Relaxed structures from a DFT study of gaseous MnI(CO)2; name: dicarbonyliodomanganese

They can include metastable forms and fragments. An ion may have rearranged or come apart. Learned potentials proposed many of the starting structures.

The neutral form of MnI(CO)2 (2 C, 1 I, 1 Mn and 2 O atoms, quintet), relaxed in ωB97X-D3(BJ):
6
pbc="F F F"
Mn -0.41 -0.321 -0.463
I -1.881 -1.477 -2.139
C -0.768 0.191 1.468
O -0.978 0.473 2.545
C 1.489 0.374 -0.649
O 2.548 0.759 -0.762

The cation of MnI(CO)2 (2 C, 1 I, 1 Mn and 2 O atoms, charge +1, sextet), relaxed in ωB97X-D3(BJ):
6
pbc="F F F"
Mn -0.33 -0.251 -0.376
I -1.777 -1.374 -2
C -1.031 0.171 1.758
O -1.461 0.332 2.773
C 1.791 0.417 -0.904
O 2.809 0.705 -1.251

The anion of MnI(CO)2 (2 C, 1 I, 1 Mn and 2 O atoms, charge -1, quartet), relaxed in ωB97X-D3(BJ):
6
pbc="F F F"
Mn -0.544 -0.401 -0.594
I -2.103 -1.562 -2.304
C -0.516 0.238 1.199
O -0.309 0.682 2.257
C 1.223 0.288 -0.425
O 2.25 0.754 -0.134
